Relaxed surfaces of Y5Sb4Se (Immm)

Miller indices refer to the conventional cell with roughly a = 4.3 Å, b = 6.1 Å, c = 21.7 Å. A slab's termination, or an adsorbate's site, needn't be the most stable one. Unless it was free, the lattice is the bulk crystal's, which may come from another functional.

A (010) slab (12 Sb, 3 Se and 15 Y atoms), relaxed in RPBE:
30
Lattice="4.3732 0 0 0 21.8488 0 0 0 21.4889" pbc="T T F"
Sb 2.187 2.178 7.535
Sb 2.187 6.635 7.462
Sb 2.187 15.214 7.462
Sb 2.187 19.671 7.535
Se 2.187 10.924 7.656
Y 0 4.389 7.757
Y 0 8.774 7.796
Y 0 13.074 7.796
Y 0 17.46 7.757
Y 0 0 7.88
Se 0 0 10.744
Y 2.187 2.158 10.744
Sb 0 4.341 10.744
Y 2.187 6.539 10.744
Sb 0 8.746 10.744
Y 2.187 10.924 10.744
Sb 0 13.103 10.744
Y 2.187 15.309 10.744
Sb 0 17.508 10.744
Y 2.187 19.691 10.744
Y 0 0 13.609
Y 0 4.389 13.732
Y 0 8.774 13.693
Y 0 13.074 13.693
Y 0 17.46 13.732
Se 2.187 10.924 13.833
Sb 2.187 2.178 13.954
Sb 2.187 6.635 14.027
Sb 2.187 15.214 14.027
Sb 2.187 19.671 13.954

A (010) slab with N added as an adsorbate (1 N, 24 Sb, 6 Se and 30 Y atoms), relaxed in RPBE with the first 40 atoms held:
61
Lattice="8.7465 0 0 0 21.8488 0 0 0 21.4889" pbc="T T F"
Sb 2.187 6.635 6.212
Sb 6.56 6.635 6.212
Sb 2.187 15.214 6.212
Sb 6.56 15.214 6.212
Sb 2.187 2.178 6.285
Sb 6.56 2.178 6.285
Sb 2.187 19.671 6.285
Sb 6.56 19.671 6.285
Se 2.187 10.924 6.406
Se 6.56 10.924 6.406
Y 0 4.389 6.507
Y 4.373 4.389 6.507
Y 0 8.774 6.546
Y 4.373 8.774 6.546
Y 0 13.074 6.546
Y 4.373 13.074 6.546
Y 0 17.46 6.507
Y 4.373 17.46 6.507
Y 0 0 6.63
Y 4.373 0 6.63
Se 0 0 9.494
Se 4.373 0 9.494
Y 2.187 2.158 9.494
Y 6.56 2.158 9.494
Sb 0 4.341 9.494
Sb 4.373 4.341 9.494
Y 2.187 6.539 9.494
Y 6.56 6.539 9.494
Sb 0 8.746 9.494
Sb 4.373 8.746 9.494
Y 2.187 10.924 9.494
Y 6.56 10.924 9.494
Sb 0 13.103 9.494
Sb 4.373 13.103 9.494
Y 2.187 15.309 9.494
Y 6.56 15.309 9.494
Sb 0 17.508 9.494
Sb 4.373 17.508 9.494
Y 2.187 19.691 9.494
Y 6.56 19.691 9.494
Y 0.032 0.037 12.351
Y 4.342 0.037 12.351
Y 4.407 8.731 12.446
Y 8.713 8.731 12.446
Y 0.003 4.376 12.483
Y 4.37 4.376 12.483
Se 2.187 10.662 12.451
Y 4.522 17.561 12.483
Y 8.598 17.561 12.483
Se 6.56 10.858 12.551
Y 0.262 13.135 12.586
Y 4.112 13.135 12.586
Sb 2.187 2.192 12.716
Sb 6.56 2.18 12.693
Sb 2.187 19.674 12.673
Sb 6.56 19.797 12.734
Sb 2.187 6.597 12.764
Sb 6.56 6.578 12.786
Sb 6.56 15.199 12.775
Sb 2.187 15.622 12.751
N 2.187 13.605 13.415

A (010) slab (24 Sb, 6 Se and 30 Y atoms), relaxed in RPBE with the first 40 atoms held:
60
Lattice="8.7465 0 0 0 21.8488 0 0 0 21.4889" pbc="T T F"
Sb 2.187 6.635 6.212
Sb 6.56 6.635 6.212
Sb 2.187 15.214 6.212
Sb 6.56 15.214 6.212
Sb 2.187 2.178 6.285
Sb 6.56 2.178 6.285
Sb 2.187 19.671 6.285
Sb 6.56 19.671 6.285
Se 2.187 10.924 6.406
Se 6.56 10.924 6.406
Y 0 4.389 6.507
Y 4.373 4.389 6.507
Y 0 8.774 6.546
Y 4.373 8.774 6.546
Y 0 13.074 6.546
Y 4.373 13.074 6.546
Y 0 17.46 6.507
Y 4.373 17.46 6.507
Y 0 0 6.63
Y 4.373 0 6.63
Se 0 0 9.494
Se 4.373 0 9.494
Y 2.187 2.158 9.494
Y 6.56 2.158 9.494
Sb 0 4.341 9.494
Sb 4.373 4.341 9.494
Y 2.187 6.539 9.494
Y 6.56 6.539 9.494
Sb 0 8.746 9.494
Sb 4.373 8.746 9.494
Y 2.187 10.924 9.494
Y 6.56 10.924 9.494
Sb 0 13.103 9.494
Sb 4.373 13.103 9.494
Y 2.187 15.309 9.494
Y 6.56 15.309 9.494
Sb 0 17.508 9.494
Sb 4.373 17.508 9.494
Y 2.187 19.691 9.494
Y 6.56 19.691 9.494
Y 4.375 8.769 12.445
Y 8.745 8.769 12.445
Y 0.001 13.069 12.445
Y 4.373 13.069 12.445
Y 4.375 21.846 12.358
Y 8.745 21.846 12.358
Y 4.374 4.384 12.483
Y 8.746 4.384 12.483
Y 0.004 17.456 12.482
Y 4.369 17.456 12.482
Se 2.187 10.925 12.585
Se 6.56 10.917 12.58
Sb 2.187 2.175 12.704
Sb 6.56 2.175 12.703
Sb 2.187 19.668 12.702
Sb 6.56 19.665 12.704
Sb 2.187 6.631 12.78
Sb 6.56 6.63 12.779
Sb 2.187 15.211 12.776
Sb 6.56 15.211 12.778

A (010) slab (16 Sb, 4 Se and 20 Y atoms), relaxed in r2SCAN+rVV10:
40
Lattice="4.3156 0 0 0 21.5533 0 0 0 24.4612" pbc="T T F"
Sb 2.158 2.159 7.444
Sb 2.158 19.394 7.444
Sb 2.158 6.571 7.471
Sb 2.158 14.983 7.471
Y 0 4.347 7.742
Y 0 17.207 7.742
Y 0 0 7.793
Se 2.158 10.777 7.784
Y 0 8.677 7.897
Y 0 12.876 7.897
Y 2.158 2.111 10.573
Y 2.158 19.442 10.573
Se 0 0 10.654
Sb 0 4.268 10.722
Y 2.158 6.448 10.669
Y 2.158 15.105 10.669
Sb 0 17.286 10.722
Sb 0 8.63 10.841
Y 2.158 10.777 10.811
Sb 0 12.923 10.841
Y 0 0 13.65
Sb 2.158 2.146 13.62
Sb 2.158 19.407 13.62
Sb 2.158 6.509 13.739
Sb 2.158 15.044 13.739
Y 0 4.329 13.793
Se 2.158 10.777 13.808
Y 0 17.225 13.793
Y 0 8.665 13.888
Y 0 12.888 13.888
Y 2.158 2.099 16.564
Y 2.158 19.454 16.564
Se 0 0 16.677
Y 2.158 6.43 16.719
Y 2.158 10.777 16.668
Y 2.158 15.123 16.719
Sb 0 4.206 16.99
Sb 0 8.617 17.017
Sb 0 12.936 17.017
Sb 0 17.347 16.99

A (105) slab (16 Sb, 4 Se and 20 Y atoms), relaxed in r2SCAN+rVV10:
40
Lattice="6.1075 0 0 -3.0537 15.2493 0 0 0 24.535" pbc="T T F"
Sb 0 12.149 7.448
Sb 3.054 3.079 7.536
Sb 3.054 9.07 7.451
Sb 0 0.046 7.559
Se 0 6.041 7.815
Y 0 9.077 7.818
Y 3.054 12.198 7.75
Y 0 15.231 7.804
Y 3.054 6.074 7.909
Y 0 3.066 7.979
Y 0 12.174 10.621
Y 0 0.034 10.731
Y 3.054 3.025 10.714
Y 3.054 9.15 10.674
Sb 3.054 12.221 10.734
Sb 3.054 -0.001 10.785
Se 0 3.027 10.813
Y 0 6.032 10.76
Sb 3.054 6.065 10.845
Sb 0 9.097 10.783
Sb 0 12.202 13.69
Se 3.054 15.24 13.722
Y 0 2.984 13.804
Sb 3.054 3.019 13.75
Sb 0 6.046 13.802
Sb 3.054 9.17 13.752
Y 3.054 12.236 13.775
Y 0 15.242 13.821
Y 3.054 6.093 13.914
Y 0 9.118 13.861
Y 0 12.194 16.626
Y 3.054 15.202 16.556
Y 3.054 3.036 16.731
Y 3.054 9.19 16.717
Se 3.054 12.226 16.72
Y 0 6.069 16.785
Sb 0 2.972 16.976
Sb 0 15.189 16.999
Sb 3.054 6.118 17.087
Sb 0 9.197 17.084

A (103) slab (12 Sb, 3 Se and 15 Y atoms), relaxed in r2SCAN+rVV10:
30
Lattice="6.1075 0 0 -3.0537 12.5715 0 0 0 25.7189" pbc="T T F"
Sb 3.054 1.233 7.358
Y 0 1.112 7.714
Sb 3.054 10.802 8.244
Y 0 10.969 8.589
Se 0 8.112 9.366
Y 3.054 8.119 9.504
Sb 3.054 5.183 9.728
Y 0 5.34 10.117
Y 3.054 2.175 10.338
Sb 0 2.262 10.481
Y 3.054 11.813 11.333
Sb 0 11.804 11.434
Y 0 8.846 12.226
Sb 3.054 8.895 12.349
Se 0 5.905 12.859
Y 3.054 5.905 12.859
Sb 3.054 2.914 13.37
Y 0 2.963 13.492
Sb 0 0.005 14.285
Y 0 12.568 14.386
Sb 0 9.547 15.238
Y 3.054 9.635 15.38
Y 0 6.469 15.601
Sb 3.054 6.626 15.991
Y 3.054 3.691 16.215
Se 0 3.697 16.353
Y 0 0.84 17.13
Sb 3.054 1.008 17.475
Y 0 10.698 18.005
Sb 3.054 10.577 18.361
